Relaxed structures from a DFT study of BH adsorbed on Rh(111) precovered with 13.9 F per nm²

They can include metastable forms and reference structures, such as a clean host or a free molecule. Learned potentials proposed many of the starting structures, and made any amorphous part.

A slab (BF14HRh64), relaxed in rev-vdW-DF2 with the first 32 atoms held:
80
Lattice="10.7803 0 0 -5.3901 9.336 0 0 0 22.5" pbc="T T F"
Rh 0 1.556 6
Rh 2.695 1.556 6
Rh 5.39 1.556 6
Rh 8.085 1.556 6
Rh -1.347 3.89 6
Rh 1.347 3.89 6
Rh 4.043 3.89 6
Rh 6.738 3.89 6
Rh -2.695 6.224 6
Rh 0 6.224 6
Rh 2.695 6.224 6
Rh 5.39 6.224 6
Rh -4.043 8.558 6
Rh -1.348 8.558 6
Rh 1.348 8.558 6
Rh 4.043 8.558 6
Rh 1.347 0.778 8.2
Rh 4.043 0.778 8.2
Rh 6.738 0.778 8.2
Rh 9.433 0.778 8.2
Rh 0 3.112 8.2
Rh 2.695 3.112 8.2
Rh 5.39 3.112 8.2
Rh 8.085 3.112 8.2
Rh -1.347 5.446 8.2
Rh 1.347 5.446 8.2
Rh 4.043 5.446 8.2
Rh 6.738 5.446 8.2
Rh -2.695 7.78 8.2
Rh 0 7.78 8.2
Rh 2.695 7.78 8.2
Rh 5.39 7.78 8.2
Rh 10.755 0 10.309
Rh 2.683 4.69 10.309
Rh 2.643 0.033 10.402
Rh 5.334 0.033 10.405
Rh 8.034 0.032 10.4
Rh 1.296 2.364 10.412
Rh 3.988 2.363 10.402
Rh 6.691 2.365 10.406
Rh 9.385 2.371 10.419
Rh -0.056 4.691 10.419
Rh 5.342 4.696 10.402
Rh 8.019 4.706 10.384
Rh -1.398 7.027 10.406
Rh 1.294 7.03 10.4
Rh 3.994 7.03 10.396
Rh 6.689 7.03 10.402
Rh 8.095 1.524 12.541
Rh 4.042 3.88 12.53
Rh 0.032 6.232 12.541
Rh 2.693 6.204 12.496
Rh -4.035 8.564 12.53
Rh 4.059 8.57 12.496
Rh 0.005 1.526 12.591
Rh 2.708 1.548 12.571
Rh 5.411 1.536 12.564
Rh 1.376 3.901 12.591
Rh 6.769 3.889 12.554
Rh -2.678 6.198 12.554
Rh 5.364 6.239 12.563
Rh 1.432 8.509 12.595
Rh -1.32 8.55 12.564
Rh -1.274 3.848 12.677
B 0.2 2.997 14.002
F 4.657 0.423 14.15
F 5.903 2.805 14.126
F 7.259 5.145 14.141
F 4.529 5.199 14.135
F -2.173 7.489 14.126
F 5.847 7.482 14.135
F 7.369 0.374 14.177
F 9.988 0.407 14.168
F 1.891 0.494 14.168
F 3.213 2.784 14.168
F 8.538 2.783 14.225
F -0.836 5.218 14.225
F 1.946 5.151 14.168
F 0.665 7.436 14.177
H 0.273 2.954 15.189

A slab (BF14HRh64), relaxed in rev-vdW-DF2 with the first 32 atoms held:
80
Lattice="10.7803 0 0 -5.3901 9.336 0 0 0 22.5" pbc="T T F"
Rh 0 1.556 6
Rh 2.695 1.556 6
Rh 5.39 1.556 6
Rh 8.085 1.556 6
Rh -1.347 3.89 6
Rh 1.347 3.89 6
Rh 4.043 3.89 6
Rh 6.738 3.89 6
Rh -2.695 6.224 6
Rh 0 6.224 6
Rh 2.695 6.224 6
Rh 5.39 6.224 6
Rh -4.043 8.558 6
Rh -1.348 8.558 6
Rh 1.348 8.558 6
Rh 4.043 8.558 6
Rh 1.347 0.778 8.2
Rh 4.043 0.778 8.2
Rh 6.738 0.778 8.2
Rh 9.433 0.778 8.2
Rh 0 3.112 8.2
Rh 2.695 3.112 8.2
Rh 5.39 3.112 8.2
Rh 8.085 3.112 8.2
Rh -1.347 5.446 8.2
Rh 1.347 5.446 8.2
Rh 4.043 5.446 8.2
Rh 6.738 5.446 8.2
Rh -2.695 7.78 8.2
Rh 0 7.78 8.2
Rh 2.695 7.78 8.2
Rh 5.39 7.78 8.2
Rh 8.062 0.039 10.342
Rh 1.303 7.003 10.342
Rh 2.663 0.03 10.392
Rh 5.371 0.011 10.424
Rh 10.748 0.03 10.397
Rh 4.001 2.346 10.392
Rh 1.305 2.359 10.414
Rh 6.738 2.365 10.37
Rh 9.413 2.36 10.391
Rh -0.032 4.672 10.391
Rh 2.653 4.681 10.398
Rh 5.348 4.689 10.399
Rh 8.041 4.694 10.429
Rh -1.374 6.986 10.37
Rh 3.989 7.033 10.398
Rh 6.698 7.028 10.399
Rh 8.069 1.551 12.512
Rh -1.364 3.899 12.538
Rh 4.056 3.856 12.538
Rh -0.004 6.24 12.512
Rh 2.665 6.219 12.517
Rh -4.006 8.563 12.538
Rh 4.032 8.586 12.516
Rh 2.756 1.521 12.588
Rh 5.426 1.537 12.59
Rh -0.012 1.564 12.614
Rh 6.775 3.842 12.588
Rh 1.335 3.895 12.614
Rh -2.635 6.215 12.588
Rh 5.381 6.229 12.555
Rh -1.313 8.536 12.59
Rh 1.372 8.544 12.587
B 0.04 9.313 13.957
F 10.124 0.372 14.148
F 2.045 5.05 14.148
F 4.56 5.184 14.115
F 7.206 5.175 14.135
F 5.875 7.463 14.115
F 2.585 7.843 14.131
F 2.013 0.432 14.165
F 0.702 2.707 14.168
F 3.328 2.708 14.164
F 5.872 2.801 14.17
F -2.185 7.518 14.17
F 7.963 1.482 14.407
F -1.421 3.931 14.419
F 0.002 6.364 14.406
H 0.044 9.307 15.152

A slab (BF14HRh64), relaxed in rev-vdW-DF2 with the first 32 atoms held:
80
Lattice="10.7803 0 0 -5.3901 9.336 0 0 0 22.5" pbc="T T F"
Rh 0 1.556 6
Rh 2.695 1.556 6
Rh 5.39 1.556 6
Rh 8.085 1.556 6
Rh -1.347 3.89 6
Rh 1.347 3.89 6
Rh 4.043 3.89 6
Rh 6.738 3.89 6
Rh -2.695 6.224 6
Rh 0 6.224 6
Rh 2.695 6.224 6
Rh 5.39 6.224 6
Rh -4.043 8.558 6
Rh -1.348 8.558 6
Rh 1.348 8.558 6
Rh 4.043 8.558 6
Rh 1.347 0.778 8.2
Rh 4.043 0.778 8.2
Rh 6.738 0.778 8.2
Rh 9.433 0.778 8.2
Rh 0 3.112 8.2
Rh 2.695 3.112 8.2
Rh 5.39 3.112 8.2
Rh 8.085 3.112 8.2
Rh -1.347 5.446 8.2
Rh 1.347 5.446 8.2
Rh 4.043 5.446 8.2
Rh 6.738 5.446 8.2
Rh -2.695 7.78 8.2
Rh 0 7.78 8.2
Rh 2.695 7.78 8.2
Rh 5.39 7.78 8.2
Rh 5.384 4.674 10.336
Rh 1.368 6.99 10.347
Rh 2.674 0.012 10.402
Rh 5.372 0.012 10.397
Rh 8.082 0.013 10.392
Rh 10.771 0.013 10.398
Rh 1.33 2.335 10.395
Rh 4.025 2.346 10.4
Rh 6.716 2.349 10.41
Rh 9.414 2.342 10.397
Rh -0.017 4.663 10.393
Rh 2.7 4.65 10.368
Rh 8.063 4.679 10.416
Rh -1.368 7.011 10.399
Rh 4.063 7.01 10.373
Rh 6.72 7.011 10.405
Rh 8.073 1.549 12.526
Rh 2.656 1.574 12.536
Rh -1.343 3.892 12.548
Rh 1.329 3.897 12.521
Rh 3.995 3.893 12.533
Rh 6.751 3.882 12.532
Rh 0.069 6.212 12.508
Rh 2.686 6.232 12.482
Rh 5.367 6.27 12.539
Rh 1.391 8.503 12.511
Rh -4.07 8.585 12.536
Rh 4.03 8.578 12.535
Rh 5.394 1.494 12.551
Rh -0.019 1.572 12.572
Rh -2.631 6.245 12.558
Rh -1.313 8.538 12.626
F 5.367 3.096 14.043
F 6.766 5.467 14.049
F 3.943 5.531 14.07
F 4.913 0.326 14.186
F -1.853 7.235 14.191
F 0.943 7.244 14.16
F 7.79 1.526 14.404
F 2.652 1.683 14.424
F 1.45 4.221 14.395
F 3.844 8.392 14.417
F -4.149 8.527 14.423
F -1.424 3.97 14.474
F -0.157 1.596 14.815
B -0.401 2.352 15.948
H 0.408 3.142 16.302
F 9.334 1.995 16.645
